Relaxed structures: P63/mmc Mg(10-10) on Fm-3m TaN(100)

3 cells of Mg(10-10) on 5 of TaN(100), with [1-210] along [011]; the film is strained by −1.2% and −1.2% in the plane and +0.9% along its normal. The learned potential PET-MAD placed the film on the substrate, for up to three pairs of terminations. DFT then relaxed up to 6 Å on each side of the interface, with the rest of the substrate held and the rest of the film rigid, and the same atoms of each slab alone.

The interface (Mg30N30Ta30), relaxed in r2SCAN+rVV10:
90
Lattice="3.1032 0 0 0 15.5158 0 0 0 38.4" pbc="T T F"
N 2.826 3.003 6.54
N 2.826 6.106 6.54
N 2.826 9.209 6.54
N 2.826 12.312 6.54
N 2.826 15.415 6.54
Ta 1.272 1.448 6.901
Ta 1.272 4.551 6.901
Ta 1.272 7.654 6.901
Ta 1.272 10.757 6.901
Ta 1.272 13.86 6.901
Ta 2.865 3.025 8.826
Ta 2.865 6.128 8.826
Ta 2.865 9.231 8.826
Ta 2.865 12.334 8.826
Ta 2.865 15.437 8.826
N 1.314 1.476 9.077
N 1.314 4.58 9.077
N 1.314 7.683 9.077
N 1.314 10.786 9.077
N 1.314 13.889 9.077
N 2.802 3.01 11.081
N 2.802 6.114 11.081
N 2.802 9.217 11.081
N 2.802 12.32 11.081
N 2.802 15.423 11.081
Ta 1.259 1.462 11.292
Ta 1.259 4.565 11.292
Ta 1.259 7.668 11.292
Ta 1.259 10.771 11.292
Ta 1.259 13.874 11.292
Ta 0.021 0.047 13.271
Ta 0.034 3.162 13.264
Ta 0.041 6.261 13.259
Ta 0.034 9.377 13.267
Ta 0.03 12.47 13.258
N 1.569 1.603 13.543
N 1.574 7.815 13.545
N 1.576 4.708 13.555
N 1.568 10.921 13.563
N 1.564 14.013 13.555
N 3.031 3.091 15.529
N 3.023 6.229 15.536
N 3.024 9.388 15.535
N 3.014 12.424 15.506
N 3.036 15.452 15.532
Ta 1.483 1.51 15.751
Ta 1.458 4.655 15.761
Ta 1.471 7.805 15.752
Ta 1.455 10.932 15.811
Ta 1.463 13.91 15.808
Ta 3.051 0.202 17.747
Ta 3.075 9.162 17.749
Ta 3.074 3.141 17.763
Ta 3.098 6.225 17.764
Ta 3.102 12.412 17.816
N 1.513 1.666 18.013
N 1.536 4.686 18.007
N 1.537 7.7 18.024
N 1.534 10.79 17.994
N 1.523 14.064 17.961
Mg 1.498 10.192 20.114
Mg 1.488 14.605 20.083
Mg 1.488 4.655 20.163
Mg 3.02 1.918 20.853
Mg 3.024 7.362 20.876
Mg 3.041 12.405 21.308
Mg 3.012 4.63 22.853
Mg 3.011 9.791 22.884
Mg 3.008 14.997 22.876
Mg 1.457 2.047 23.738
Mg 1.46 7.217 23.743
Mg 1.466 12.393 23.915
Mg 1.458 4.631 25.656
Mg 1.458 9.803 25.656
Mg 1.458 14.975 25.656
Mg 3.009 2.045 26.589
Mg 3.009 7.217 26.589
Mg 3.009 12.389 26.589
Mg 3.007 4.632 28.428
Mg 3.007 9.804 28.428
Mg 3.007 14.976 28.428
Mg 1.454 2.044 29.319
Mg 1.454 7.216 29.319
Mg 1.454 12.388 29.319
Mg 1.452 4.63 31.222
Mg 1.452 9.802 31.222
Mg 1.452 14.974 31.222
Mg 3.004 2.044 32.032
Mg 3.004 7.216 32.032
Mg 3.004 12.388 32.032

The strained slab of P63/mmc Mg(10-10) alone (Mg30), relaxed in r2SCAN+rVV10:
30
Lattice="3.1032 0 0 0 15.5158 0 0 0 25.6" pbc="T T F"
Mg 1.339 4.597 6.891
Mg 1.339 9.769 6.891
Mg 1.339 14.941 6.891
Mg 2.891 2.01 7.7
Mg 2.891 7.182 7.7
Mg 2.891 12.354 7.7
Mg 2.892 4.596 9.603
Mg 2.892 9.768 9.603
Mg 2.892 14.94 9.603
Mg 1.341 2.01 10.495
Mg 1.341 7.182 10.495
Mg 1.341 12.354 10.495
Mg 1.341 4.596 12.333
Mg 1.341 9.768 12.333
Mg 1.341 14.94 12.333
Mg 2.893 2.01 13.266
Mg 2.893 7.182 13.266
Mg 2.893 12.354 13.266
Mg 2.89 4.597 15.104
Mg 2.89 9.769 15.104
Mg 2.89 14.941 15.104
Mg 1.337 2.009 15.995
Mg 1.337 7.181 15.995
Mg 1.337 12.353 15.995
Mg 1.335 4.595 17.899
Mg 1.335 9.766 17.899
Mg 1.335 14.938 17.899
Mg 2.887 2.009 18.709
Mg 2.887 7.18 18.709
Mg 2.887 12.352 18.709
